Relaxed structures from a DFT study of Cl at the coincidence interface of Rh(111) with Ta-terminated WC-type TaN(0001)

They can include metastable forms and reference structures, such as a clean host or a free molecule. Learned potentials proposed many of the starting structures, and made any amorphous part.

A periodic cell (ClN39Rh95Ta52), relaxed in r2SCAN with the first 42 atoms held:
187
Lattice="10.7495 0 0 -5.3747 9.3093 0 -5.3747 3.1031 24.1894" pbc="T T T"
Rh 2.995 0.157 0.047
Rh 0.379 0.377 0.047
Rh -3.879 7.311 0.047
N 0.799 2.875 20.367
N 3.673 3.554 20.371
N -4.192 4.278 20.402
N -1.276 5.026 20.371
N 1.623 5.718 20.35
N -6.252 6.426 20.367
N -3.349 7.147 20.393
N -0.427 7.853 20.367
N 2.473 8.575 20.371
N -5.403 9.31 20.393
N -2.502 10.007 20.393
N 0.404 10.711 20.402
N -7.465 11.475 20.402
Ta 0.372 4.586 21.834
Ta 3.23 5.201 21.834
Ta 1.268 7.368 21.834
Ta -3.751 8.821 21.839
Ta 5.277 3.033 21.867
Ta -2.529 3.896 21.867
Ta -4.65 5.93 21.858
Ta -1.665 6.715 21.858
Ta -6.618 8.068 21.858
Ta -0.798 9.489 21.858
Ta -8.628 10.225 21.867
Ta -5.806 11.045 21.858
Ta -2.97 11.681 21.858
Rh 0.361 3.271 24.041
Rh 3.103 3.512 24.026
Rh -1.027 5.54 24.026
Rh 1.623 5.718 23.971
Rh -6.376 5.848 24.041
Rh 0.135 8.035 24.041
Rh -7.955 8.103 24.026
Rh -5.049 8.054 24.039
Rh -2.438 8.081 24.039
Rh -3.767 10.329 24.039
Rh -3.614 5.725 24.094
Rh -6.501 10.251 24.094
Rh -1.139 10.488 24.094
Rh 5.699 1.833 2.128
Rh 8.366 1.893 2.126
Rh 4.319 4.139 2.132
Rh -1.087 4.207 2.135
Rh 1.652 4.18 2.119
Rh 6.976 4.169 2.129
Rh 0.29 6.504 2.126
Rh 2.978 6.517 2.119
Rh 1.683 8.856 2.125
Rh 3.018 1.81 2.165
Rh 0.307 1.911 2.171
Rh -2.453 6.502 2.168
Rh 5.613 6.487 2.179
Rh -3.739 8.836 2.242
Rh -1.004 8.803 2.173
Rh 4.345 8.889 2.167
Rh -1.033 1.103 4.339
Rh 4.349 1.066 4.331
Rh 7.037 1.083 4.313
Rh -2.376 3.436 4.31
Rh 0.316 3.435 4.328
Rh 2.99 3.41 4.346
Rh 5.671 3.407 4.315
Rh -3.748 5.741 4.345
Rh -1.032 5.746 4.33
Rh 1.655 5.736 4.322
Rh 4.313 5.731 4.34
Rh 0.324 8.043 4.32
Rh 2.997 8.064 4.332
Rh 1.651 1.095 4.372
Rh -5.087 8.067 4.374
Rh -2.379 8.059 4.37
Rh -1.036 2.65 6.502
Rh 1.627 2.665 6.533
Rh 4.331 2.652 6.476
Rh 7.065 2.659 6.462
Rh -2.352 4.985 6.501
Rh 0.323 4.984 6.54
Rh 5.697 4.968 6.526
Rh -3.716 7.297 6.534
Rh -1.01 7.301 6.522
Rh 1.656 7.295 6.541
Rh 4.336 7.276 6.543
Rh -5.078 9.62 6.533
Rh -2.378 9.628 6.534
Rh 0.327 9.593 6.471
Rh 2.985 9.616 6.517
Rh 2.986 4.98 6.553
Rh 8.389 1.843 8.64
Cl 5.251 2.083 8.614
Rh 0.287 1.84 8.73
Rh 2.859 1.871 8.747
Rh -0.999 4.192 8.691
Rh -3.632 4.282 8.678
Rh -5.013 6.555 8.748
Rh -2.33 6.578 8.705
Rh 1.643 8.841 8.704
Rh 4.335 8.828 8.72
Rh -3.74 8.853 8.722
Rh -1.068 8.863 8.719
Rh 1.646 4.216 8.767
Rh 4.349 4.327 8.777
Rh 0.311 6.548 8.761
Rh 2.993 6.542 8.767
Rh -2.336 3.366 10.786
Rh 1.499 10.539 10.764
Rh 0.368 3.37 11.009
Rh 5.791 3.676 11.005
Rh -0.951 5.658 11.015
Rh -3.549 5.811 10.966
Rh -5.042 8.09 11.012
Rh 0.223 8.146 10.998
Rh 2.817 8.15 11.042
Rh -2.368 8.167 11.031
Rh -6.53 10.336 10.953
Rh -3.782 10.409 11.034
Rh 3.09 3.577 11.061
Rh 1.652 5.776 11.117
Rh 4.333 5.933 11.061
Rh -1.086 10.579 11.071
Ta -0.445 1.725 13.206
Ta 2.39 2.363 13.219
Ta 5.261 3.003 13.246
Ta -2.56 3.855 13.188
Ta 0.358 4.581 13.24
Ta -4.666 5.896 13.204
Ta -1.705 6.686 13.21
Ta 1.254 7.366 13.239
Ta 4.127 8.05 13.213
Ta -3.773 8.804 13.213
Ta -0.846 9.47 13.23
Ta 2.099 10.196 13.15
Ta 3.223 5.19 13.255
N -2.106 2.138 14.654
N 0.786 2.865 14.702
N 3.664 3.544 14.717
N -4.209 4.259 14.672
N -1.293 5.008 14.692
N 1.612 5.71 14.723
N 4.489 6.415 14.706
N -3.368 7.131 14.669
N -0.444 7.835 14.704
N 2.46 8.563 14.691
N -5.414 9.298 14.671
N -2.521 9.997 14.676
N 0.384 10.685 14.677
Ta 2.44 2.362 16.103
Ta 5.333 3.07 16.106
Ta -2.53 3.799 16.087
Ta 0.367 4.519 16.107
Ta 3.266 5.226 16.113
Ta -4.598 5.942 16.095
Ta -1.703 6.66 16.096
Ta 1.204 7.379 16.106
Ta -6.652 8.1 16.096
Ta -3.764 8.81 16.091
Ta -0.861 9.517 16.101
Ta 2.035 10.243 16.082
Ta -5.829 10.968 16.092
N 0.788 2.846 17.535
N 3.685 3.551 17.541
N -4.176 4.274 17.536
N -1.291 4.996 17.533
N 1.615 5.711 17.537
N -6.238 6.428 17.536
N -3.352 7.142 17.533
N -0.452 7.857 17.535
N 2.451 8.584 17.532
N -5.411 9.298 17.533
N -2.516 10.002 17.535
N 0.384 10.717 17.537
N -7.481 11.446 17.531
Ta 5.34 3.078 18.981
Ta -2.522 3.809 18.977
Ta 0.374 4.525 18.964
Ta 3.271 5.232 18.966
Ta -4.59 5.949 18.974
Ta -1.695 6.67 18.971
Ta 1.212 7.387 18.964
Ta -6.645 8.106 18.971
Ta -3.756 8.817 18.973
Ta -0.854 9.527 18.975
Ta -8.708 10.253 18.976
Ta -5.822 10.975 18.972
Ta -2.927 11.676 18.973

A periodic cell (ClN39Rh95Ta52), relaxed in r2SCAN with the first 42 atoms held:
187
Lattice="10.7495 0 0 -5.3747 9.3093 0 -5.3747 3.1031 24.1894" pbc="T T T"
Rh 2.995 0.157 0.047
Rh 0.379 0.377 0.047
Rh -3.879 7.311 0.047
N 0.799 2.875 20.367
N 3.673 3.554 20.371
N -4.192 4.278 20.402
N -1.276 5.026 20.371
N 1.623 5.718 20.35
N -6.252 6.426 20.367
N -3.349 7.147 20.393
N -0.427 7.853 20.367
N 2.473 8.575 20.371
N -5.403 9.31 20.393
N -2.502 10.007 20.393
N 0.404 10.711 20.402
N -7.465 11.475 20.402
Ta 0.372 4.586 21.834
Ta 3.23 5.201 21.834
Ta 1.268 7.368 21.834
Ta -3.751 8.821 21.839
Ta 5.277 3.033 21.867
Ta -2.529 3.896 21.867
Ta -4.65 5.93 21.858
Ta -1.665 6.715 21.858
Ta -6.618 8.068 21.858
Ta -0.798 9.489 21.858
Ta -8.628 10.225 21.867
Ta -5.806 11.045 21.858
Ta -2.97 11.681 21.858
Rh 0.361 3.271 24.041
Rh 3.103 3.512 24.026
Rh -1.027 5.54 24.026
Rh 1.623 5.718 23.971
Rh -6.376 5.848 24.041
Rh 0.135 8.035 24.041
Rh -7.955 8.103 24.026
Rh -5.049 8.054 24.039
Rh -2.438 8.081 24.039
Rh -3.767 10.329 24.039
Rh -3.614 5.725 24.094
Rh -6.501 10.251 24.094
Rh -1.139 10.488 24.094
Rh 5.693 1.808 2.126
Rh 8.354 1.869 2.125
Rh 4.314 4.113 2.127
Rh 6.971 4.144 2.131
Rh -1.094 4.186 2.13
Rh 1.642 4.158 2.117
Rh 0.277 6.473 2.119
Rh 2.971 6.493 2.119
Rh 1.672 8.828 2.125
Rh 3.015 1.786 2.171
Rh 0.293 1.887 2.18
Rh -2.459 6.475 2.167
Rh 5.609 6.461 2.177
Rh -3.744 8.81 2.24
Rh -1.012 8.774 2.171
Rh 4.339 8.863 2.165
Rh 4.326 1.039 4.331
Rh 7.025 1.042 4.309
Rh -1.034 1.077 4.322
Rh -2.398 3.393 4.321
Rh 0.298 3.41 4.332
Rh 2.969 3.383 4.329
Rh 5.655 3.368 4.322
Rh -3.758 5.697 4.346
Rh -1.052 5.712 4.339
Rh 1.632 5.712 4.329
Rh 4.3 5.694 4.335
Rh 0.305 8.019 4.319
Rh 2.987 8.029 4.32
Rh 1.64 1.065 4.366
Rh -5.091 8.026 4.37
Rh -2.391 8.021 4.371
Rh -1.052 2.589 6.506
Rh 1.619 2.608 6.538
Rh 4.306 2.608 6.505
Rh 7.016 2.582 6.491
Rh -2.375 4.927 6.516
Rh 0.297 4.911 6.544
Rh 2.971 4.915 6.541
Rh 5.673 4.918 6.511
Rh -3.727 7.244 6.535
Rh 1.64 7.248 6.498
Rh 4.321 7.236 6.537
Rh -1.035 7.264 6.543
Rh -5.081 9.577 6.521
Rh -2.402 9.594 6.528
Rh 0.272 9.61 6.483
Rh 3.012 9.585 6.457
Rh 8.348 1.745 8.637
Rh 5.614 1.883 8.647
Rh 0.268 1.764 8.727
Rh 2.949 1.833 8.713
Rh -1.035 4.087 8.726
Rh 7.067 4.128 8.668
Rh 4.343 4.178 8.717
Rh -5.019 6.452 8.734
Rh -2.386 6.469 8.725
Cl 1.526 8.312 8.661
Rh -3.731 8.789 8.718
Rh -1.117 8.844 8.744
Rh 4.401 8.75 8.7
Rh 1.64 4.11 8.764
Rh 0.213 6.367 8.813
Rh 3.056 6.408 8.786
Rh 1.53 10.23 10.734
Rh 5.755 3.377 10.828
Rh -2.358 3.179 10.863
Rh -6.536 10.187 10.941
Rh 0.371 3.255 11.043
Rh 3.073 3.454 11.024
Rh -3.612 5.615 10.98
Rh 4.382 5.715 11.022
Rh -5.074 7.961 11.029
Rh -2.438 8.034 11.005
Rh -3.783 10.306 11.018
Rh -1.078 10.439 10.955
Rh -1.021 5.475 11.073
Rh 1.614 5.656 11.138
Rh 2.818 7.983 11.098
Rh 0.092 7.911 11.156
Ta -0.462 1.744 13.197
Ta 2.387 2.373 13.211
Ta 5.258 3.061 13.2
Ta -2.537 3.912 13.207
Ta 3.23 5.202 13.25
Ta -4.641 5.953 13.215
Ta -1.662 6.727 13.218
Ta -6.626 8.096 13.218
Ta -3.757 8.826 13.211
Ta -0.817 9.51 13.222
Ta 2.093 10.276 13.156
Ta 0.358 4.582 13.257
Ta 1.274 7.373 13.275
N -2.1 2.177 14.665
N 0.787 2.876 14.702
N 3.661 3.564 14.705
N -4.199 4.299 14.671
N -1.284 5.031 14.707
N 1.616 5.723 14.734
N 4.492 6.439 14.703
N -3.35 7.158 14.675
N -0.431 7.862 14.709
N 2.464 8.603 14.694
N -5.408 9.322 14.669
N -2.514 10.015 14.675
N 0.386 10.729 14.665
Ta 2.444 2.377 16.099
Ta 5.336 3.093 16.092
Ta -2.526 3.822 16.094
Ta 0.373 4.535 16.114
Ta 3.269 5.244 16.112
Ta -4.592 5.963 16.097
Ta -1.694 6.682 16.102
Ta 1.211 7.4 16.116
Ta -6.647 8.121 16.098
Ta -3.757 8.829 16.091
Ta -0.856 9.541 16.098
Ta 2.037 10.269 16.083
Ta -5.825 10.986 16.092
N 0.792 2.857 17.536
N 3.689 3.564 17.537
N -4.176 4.288 17.536
N -1.287 5.01 17.538
N 1.62 5.723 17.541
N -6.235 6.441 17.536
N -3.348 7.156 17.535
N -0.448 7.873 17.538
N 2.455 8.601 17.535
N -5.406 9.311 17.533
N -2.512 10.015 17.535
N 0.386 10.734 17.534
N -7.478 11.459 17.533
Ta 5.341 3.086 18.978
Ta -2.522 3.816 18.979
Ta 0.376 4.531 18.966
Ta 3.273 5.238 18.966
Ta -4.589 5.957 18.974
Ta -1.693 6.677 18.973
Ta 1.214 7.394 18.967
Ta -6.643 8.113 18.971
Ta -3.754 8.824 18.973
Ta -0.852 9.535 18.974
Ta -8.707 10.261 18.977
Ta -5.82 10.981 18.973
Ta -2.925 11.682 18.972

A periodic cell (ClN39Rh95Ta52), relaxed in r2SCAN with the first 42 atoms held:
187
Lattice="10.7495 0 0 -5.3747 9.3093 0 -5.3747 3.1031 24.1894" pbc="T T T"
Rh 2.995 0.157 0.047
Rh 0.379 0.377 0.047
Rh -3.879 7.311 0.047
N 0.799 2.875 20.367
N 3.673 3.554 20.371
N -4.192 4.278 20.402
N -1.276 5.026 20.371
N 1.623 5.718 20.35
N -6.252 6.426 20.367
N -3.349 7.147 20.393
N -0.427 7.853 20.367
N 2.473 8.575 20.371
N -5.403 9.31 20.393
N -2.502 10.007 20.393
N 0.404 10.711 20.402
N -7.465 11.475 20.402
Ta 0.372 4.586 21.834
Ta 3.23 5.201 21.834
Ta 1.268 7.368 21.834
Ta -3.751 8.821 21.839
Ta 5.277 3.033 21.867
Ta -2.529 3.896 21.867
Ta -4.65 5.93 21.858
Ta -1.665 6.715 21.858
Ta -6.618 8.068 21.858
Ta -0.798 9.489 21.858
Ta -8.628 10.225 21.867
Ta -5.806 11.045 21.858
Ta -2.97 11.681 21.858
Rh 0.361 3.271 24.041
Rh 3.103 3.512 24.026
Rh -1.027 5.54 24.026
Rh 1.623 5.718 23.971
Rh -6.376 5.848 24.041
Rh 0.135 8.035 24.041
Rh -7.955 8.103 24.026
Rh -5.049 8.054 24.039
Rh -2.438 8.081 24.039
Rh -3.767 10.329 24.039
Rh -3.614 5.725 24.094
Rh -6.501 10.251 24.094
Rh -1.139 10.488 24.094
Rh 5.675 1.806 2.128
Rh 8.338 1.869 2.13
Rh 4.296 4.114 2.13
Rh 6.955 4.145 2.127
Rh -1.109 4.183 2.132
Rh 1.623 4.158 2.122
Rh 0.265 6.473 2.12
Rh 2.954 6.496 2.123
Rh 1.657 8.829 2.132
Rh 2.992 1.787 2.168
Rh 0.276 1.89 2.178
Rh -2.471 6.472 2.167
Rh 5.592 6.464 2.174
Rh -3.76 8.812 2.243
Rh -1.027 8.774 2.174
Rh 4.323 8.867 2.167
Rh 4.307 1.035 4.339
Rh 6.995 1.04 4.317
Rh -1.077 1.062 4.344
Rh -2.426 3.389 4.323
Rh 0.266 3.396 4.342
Rh 2.942 3.375 4.335
Rh 5.624 3.367 4.315
Rh -3.786 5.7 4.338
Rh -1.072 5.713 4.343
Rh 1.608 5.704 4.324
Rh 4.27 5.695 4.333
Rh 0.286 8.018 4.332
Rh 2.953 8.025 4.338
Rh 1.609 1.058 4.371
Rh -5.124 8.026 4.372
Rh -2.414 8.023 4.368
Rh -1.095 2.589 6.51
Rh 1.583 2.608 6.541
Rh 4.277 2.612 6.502
Rh 6.981 2.598 6.471
Rh -2.407 4.926 6.503
Rh 0.265 4.92 6.548
Rh 5.638 4.928 6.503
Rh -3.762 7.244 6.528
Rh -1.06 7.249 6.527
Rh 4.28 7.23 6.542
Rh -5.129 9.568 6.534
Rh -2.426 9.581 6.524
Rh 0.261 9.585 6.513
Rh 2.933 9.551 6.519
Rh 2.933 4.931 6.55
Rh 1.599 7.242 6.557
Rh 5.617 1.886 8.632
Rh 7.032 4.157 8.648
Rh 0.203 1.782 8.707
Rh 2.92 1.833 8.656
Rh 8.278 1.757 8.668
Rh -1.079 4.096 8.725
Rh 4.297 4.179 8.7
Rh -2.398 6.484 8.698
Rh 5.677 6.474 8.726
Rh -3.773 8.799 8.706
Rh -1.102 8.805 8.701
Rh 4.28 8.767 8.717
Rh 1.596 4.134 8.769
Rh 0.247 6.449 8.762
Rh 2.935 6.483 8.769
Rh 1.537 8.808 8.752
Rh -2.462 3.217 10.845
Rh 5.694 3.545 10.818
Rh 1.18 10.324 10.948
Rh 0.292 3.281 11.026
Rh -3.638 5.678 10.954
Rh 4.298 5.812 11.012
Rh 0.114 7.877 11.027
Rh -5.137 7.984 11.002
Rh -2.461 8.029 10.989
Rh 2.735 8.053 11.04
Rh -6.631 10.23 10.972
Rh -3.966 10.287 11.031
Rh 3.07 3.515 11.059
Rh -1.053 5.497 11.051
Rh 1.596 5.67 11.129
Cl -1.676 10.53 11.143
Ta -0.418 1.725 13.205
Ta 2.398 2.377 13.248
Ta 5.339 3.062 13.22
Ta -2.499 3.907 13.199
Ta -4.636 5.947 13.207
Ta -1.641 6.742 13.206
Ta 1.282 7.383 13.244
Ta -6.615 8.072 13.207
Ta -3.766 8.805 13.218
Ta -0.741 9.521 13.163
Ta 2.136 10.258 13.203
Ta 0.37 4.589 13.251
Ta 3.237 5.197 13.25
N -2.071 2.177 14.671
N 0.811 2.882 14.707
N 3.686 3.564 14.703
N -4.177 4.292 14.669
N -1.263 5.041 14.702
N 1.63 5.729 14.724
N 4.506 6.434 14.702
N -3.338 7.155 14.671
N -0.416 7.886 14.678
N 2.48 8.596 14.698
N -5.397 9.313 14.671
N -2.503 10.014 14.667
N 0.429 10.722 14.667
Ta 2.462 2.377 16.103
Ta 5.352 3.091 16.096
Ta -2.508 3.825 16.093
Ta 0.388 4.54 16.111
Ta 3.283 5.244 16.111
Ta -4.579 5.961 16.095
Ta -1.682 6.688 16.093
Ta 1.223 7.404 16.106
Ta -6.636 8.117 16.096
Ta -3.743 8.828 16.089
Ta -0.843 9.544 16.08
Ta 2.055 10.267 16.094
Ta -5.809 10.986 16.095
N 0.803 2.858 17.536
N 3.7 3.564 17.538
N -4.164 4.288 17.536
N -1.276 5.013 17.535
N 1.628 5.726 17.537
N -6.226 6.441 17.535
N -3.338 7.155 17.532
N -0.44 7.878 17.529
N 2.463 8.597 17.535
N -5.397 9.309 17.532
N -2.5 10.014 17.53
N 0.394 10.732 17.532
N -7.466 11.461 17.535
Ta 5.347 3.086 18.979
Ta -2.516 3.817 18.978
Ta 0.381 4.532 18.965
Ta 3.278 5.238 18.965
Ta -4.584 5.956 18.973
Ta -1.688 6.678 18.97
Ta 1.218 7.394 18.964
Ta -6.639 8.113 18.971
Ta -3.749 8.824 18.972
Ta -0.847 9.535 18.97
Ta -8.702 10.261 18.979
Ta -5.814 10.981 18.974
Ta -2.92 11.682 18.973

A periodic cell (ClN39Rh96Ta52), relaxed in r2SCAN with the first 42 atoms held:
188
Lattice="10.7495 0 0 -5.3747 9.3093 0 -5.3747 3.1031 24.1894" pbc="T T T"
Rh 2.995 0.157 0.047
Rh 0.379 0.377 0.047
Rh -3.879 7.311 0.047
N 0.799 2.875 20.367
N 3.673 3.554 20.371
N -4.192 4.278 20.402
N -1.276 5.026 20.371
N 1.623 5.718 20.35
N -6.252 6.426 20.367
N -3.349 7.147 20.393
N -0.427 7.853 20.367
N 2.473 8.575 20.371
N -5.403 9.31 20.393
N -2.502 10.007 20.393
N 0.404 10.711 20.402
N -7.465 11.475 20.402
Ta 0.372 4.586 21.834
Ta 3.23 5.201 21.834
Ta 1.268 7.368 21.834
Ta -3.751 8.821 21.839
Ta 5.277 3.033 21.867
Ta -2.529 3.896 21.867
Ta -4.65 5.93 21.858
Ta -1.665 6.715 21.858
Ta -6.618 8.068 21.858
Ta -0.798 9.489 21.858
Ta -8.628 10.225 21.867
Ta -5.806 11.045 21.858
Ta -2.97 11.681 21.858
Rh 0.361 3.271 24.041
Rh 3.103 3.512 24.026
Rh -1.027 5.54 24.026
Rh 1.623 5.718 23.971
Rh -6.376 5.848 24.041
Rh 0.135 8.035 24.041
Rh -7.955 8.103 24.026
Rh -5.049 8.054 24.039
Rh -2.438 8.081 24.039
Rh -3.767 10.329 24.039
Rh -3.614 5.725 24.094
Rh -6.501 10.251 24.094
Rh -1.139 10.488 24.094
Rh 5.684 1.817 2.122
Rh 8.349 1.878 2.122
Rh 4.307 4.123 2.12
Rh -1.099 4.195 2.12
Rh 1.636 4.165 2.104
Rh 6.964 4.155 2.122
Rh 0.273 6.486 2.104
Rh 2.964 6.507 2.105
Rh 1.666 8.84 2.12
Rh 3.004 1.796 2.159
Rh 0.289 1.897 2.167
Rh -2.464 6.487 2.159
Rh 5.602 6.474 2.168
Rh -3.751 8.823 2.238
Rh -1.018 8.787 2.168
Rh 4.332 8.876 2.159
Rh 4.319 1.049 4.329
Rh -1.055 1.083 4.329
Rh 7.012 1.056 4.301
Rh -2.406 3.411 4.301
Rh 0.287 3.419 4.315
Rh 2.954 3.394 4.316
Rh 5.639 3.386 4.302
Rh -3.771 5.721 4.329
Rh -1.056 5.731 4.317
Rh 1.623 5.72 4.272
Rh 4.284 5.713 4.316
Rh 0.299 8.028 4.315
Rh 2.971 8.036 4.316
Rh 1.626 1.076 4.364
Rh -5.107 8.045 4.364
Rh -2.401 8.04 4.364
Rh 6.998 2.618 6.442
Rh -1.06 2.622 6.479
Rh 1.607 2.634 6.524
Rh 4.283 2.631 6.476
Rh 5.647 4.947 6.48
Rh -2.383 4.962 6.475
Rh 0.295 4.96 6.511
Rh 2.945 4.952 6.511
Rh -3.745 7.269 6.525
Rh -1.043 7.279 6.523
Rh 1.626 7.251 6.51
Rh 4.303 7.251 6.524
Rh -5.104 9.594 6.525
Rh -2.41 9.609 6.525
Rh 0.28 9.594 6.479
Rh 2.968 9.569 6.475
Rh 8.339 1.796 8.588
Rh 5.614 1.866 8.588
Rh -1.012 4.156 8.647
Rh 4.293 4.223 8.649
Rh 7.037 4.192 8.588
Rh 1.582 8.783 8.649
Rh 0.259 1.806 8.717
Rh 2.932 1.862 8.704
Rh 1.619 4.168 8.749
Rh -2.376 6.516 8.704
Rh 0.278 6.5 8.749
Rh 2.967 6.496 8.748
Rh 5.693 6.498 8.717
Rh -3.754 8.824 8.696
Rh 4.308 8.786 8.704
Rh -1.089 8.858 8.717
Rh -2.293 3.389 10.655
Rh 5.601 3.495 10.655
Rh 1.562 10.279 10.654
Rh -3.633 5.689 10.972
Rh -5.061 8.029 10.983
Rh -2.409 8.089 10.98
Rh -6.529 10.291 10.971
Rh -3.787 10.354 10.983
Rh -1.094 10.496 10.973
Rh 0.359 3.31 11.058
Rh 3.05 3.518 11.07
Rh -0.997 5.587 11.07
Rh 1.623 5.72 11.112
Rh 4.341 5.832 11.057
Rh 0.167 8.021 11.058
Rh 2.816 8.058 11.069
Cl 6.998 2.617 12.293
Ta -0.439 1.698 13.228
Ta 2.316 2.335 13.225
Ta 4.948 3.11 13.183
Ta -2.298 4.146 13.183
Ta -4.613 5.943 13.229
Ta -1.654 6.812 13.224
Ta -6.542 8.011 13.224
Ta -3.752 8.822 13.204
Ta -0.83 9.516 13.228
Ta 2.219 9.902 13.183
Ta 0.413 4.594 13.271
Ta 3.204 5.233 13.27
Ta 1.253 7.33 13.27
N -2.053 2.116 14.665
N 0.788 2.872 14.731
N -4.167 4.337 14.666
N 4.507 6.419 14.731
N -3.34 7.162 14.686
N -0.424 7.866 14.731
N -5.395 9.295 14.686
N -2.52 10.009 14.686
N 0.341 10.704 14.666
N 3.625 3.577 14.752
N -1.232 5.057 14.752
N 1.624 5.719 14.773
N 2.478 8.523 14.752
Ta 2.438 2.372 16.117
Ta 5.348 3.088 16.076
Ta -2.517 3.809 16.076
Ta 0.382 4.53 16.135
Ta 3.273 5.238 16.135
Ta -4.577 5.954 16.104
Ta -1.683 6.686 16.117
Ta 1.214 7.388 16.135
Ta -6.635 8.098 16.117
Ta -3.751 8.822 16.099
Ta -0.856 9.541 16.104
Ta 2.04 10.259 16.076
Ta -5.822 10.97 16.104
N 0.792 2.852 17.549
N 3.695 3.557 17.545
N -4.166 4.278 17.527
N -1.284 5.005 17.544
N -6.227 6.432 17.549
N -3.342 7.151 17.544
N -0.444 7.872 17.549
N 2.459 8.593 17.544
N -5.403 9.303 17.543
N -2.509 10.011 17.543
N 0.391 10.734 17.527
N -7.479 11.452 17.527
N 1.623 5.719 17.557
Ta 5.345 3.083 18.974
Ta -2.519 3.813 18.974
Ta 0.377 4.528 18.974
Ta 3.277 5.234 18.974
Ta -4.585 5.952 18.977
Ta -1.691 6.675 18.978
Ta 1.216 7.392 18.974
Ta -6.641 8.11 18.978
Ta -3.752 8.821 18.978
Ta -0.85 9.534 18.977
Ta -8.705 10.258 18.974
Ta -5.819 10.978 18.977
Ta -2.922 11.679 18.978
